Relaxed structures: Fm-3m Ir(100) on Pm-3m FeRh(100)

5 cells of Ir(100) on 4 of FeRh(100), with [031] along [010]; the film is strained by −1.5% and −1.5% in the plane and +1.2% along its normal. The learned potential PET-MAD placed the film on the substrate, for up to three pairs of terminations. DFT then relaxed up to 6 Å on each side of the interface, with the rest of the substrate held and the rest of the film rigid, and the same atoms of each slab alone.

The interface (Fe16Ir35Rh16), relaxed in r2SCAN+rVV10:
67
Lattice="5.9687 0 0 0 5.9687 0 0 0 38.4" pbc="T T F"
Rh 1.492 1.492 7.179
Rh 4.477 1.492 7.179
Rh 1.492 4.477 7.179
Rh 4.477 4.477 7.179
Fe 0 0 8.672
Fe 2.984 0 8.672
Fe 0 2.984 8.672
Fe 2.984 2.984 8.672
Rh 1.492 1.492 10.164
Rh 4.477 1.492 10.164
Rh 1.492 4.477 10.164
Rh 4.477 4.477 10.164
Fe 0 0 11.656
Fe 2.984 0 11.656
Fe 0 2.984 11.656
Fe 2.984 2.984 11.656
Rh 1.492 1.492 13.123
Rh 4.476 4.477 13.123
Rh 4.476 1.492 13.165
Rh 1.492 4.477 13.161
Fe 2.978 0.013 14.673
Fe 0.004 2.974 14.672
Fe 2.997 2.989 14.673
Fe 5.958 5.963 14.671
Rh 1.49 1.494 16.006
Rh 4.477 4.478 16.007
Rh 4.478 1.49 16.219
Rh 1.492 4.476 16.175
Fe 0.339 0.325 17.806
Fe 2.646 2.655 17.808
Fe 5.643 3.323 17.806
Fe 3.312 5.63 17.808
Ir 4.476 1.492 19.34
Ir 2.059 0.319 19.771
Ir 0.924 2.664 19.772
Ir 3.303 3.908 19.772
Ir 5.648 5.043 19.771
Ir 1.491 4.476 21.627
Ir 0.272 0.903 21.651
Ir 2.71 2.08 21.651
Ir 5.064 3.257 21.651
Ir 3.887 5.694 21.651
Ir 2.084 0.295 23.576
Ir 4.475 1.491 23.598
Ir 0.898 2.688 23.576
Ir 3.279 3.883 23.576
Ir 5.672 5.069 23.576
Ir 0.297 0.895 25.522
Ir 2.685 2.088 25.522
Ir 5.072 3.282 25.522
Ir 1.491 4.476 25.522
Ir 3.878 5.67 25.522
Ir 2.089 0.297 27.473
Ir 4.476 1.491 27.473
Ir 0.895 2.684 27.473
Ir 3.282 3.878 27.473
Ir 5.67 5.072 27.473
Ir 0.301 0.892 29.417
Ir 2.688 2.086 29.417
Ir 5.076 3.28 29.417
Ir 1.495 4.474 29.417
Ir 3.882 5.668 29.417
Ir 2.095 0.295 31.274
Ir 4.482 1.489 31.274
Ir 0.901 2.682 31.274
Ir 3.289 3.876 31.274
Ir 5.676 5.07 31.274

The strained slab of Fm-3m Ir(100) alone (Ir35), relaxed in r2SCAN+rVV10:
35
Lattice="5.9687 0 0 0 5.9687 0 0 0 25.6" pbc="T T F"
Ir 2.096 0.284 7.048
Ir 4.483 1.478 7.048
Ir 0.902 2.672 7.048
Ir 3.29 3.866 7.048
Ir 5.676 5.059 7.048
Ir 0.302 0.883 8.905
Ir 2.689 2.076 8.904
Ir 5.077 3.27 8.904
Ir 1.495 4.463 8.905
Ir 3.882 5.657 8.905
Ir 2.09 0.286 10.851
Ir 4.477 1.48 10.851
Ir 0.895 2.674 10.851
Ir 3.283 3.867 10.851
Ir 5.671 5.061 10.85
Ir 0.298 0.884 12.8
Ir 2.686 2.078 12.8
Ir 5.073 3.272 12.8
Ir 1.492 4.465 12.8
Ir 3.879 5.659 12.8
Ir 2.09 0.286 14.751
Ir 4.477 1.48 14.751
Ir 0.896 2.674 14.751
Ir 3.283 3.868 14.751
Ir 5.671 5.061 14.751
Ir 0.302 0.882 16.696
Ir 2.689 2.076 16.696
Ir 5.077 3.269 16.696
Ir 1.496 4.463 16.696
Ir 3.883 5.657 16.696
Ir 2.096 0.284 18.552
Ir 4.484 1.478 18.552
Ir 0.902 2.672 18.552
Ir 3.29 3.866 18.552
Ir 5.677 5.059 18.552
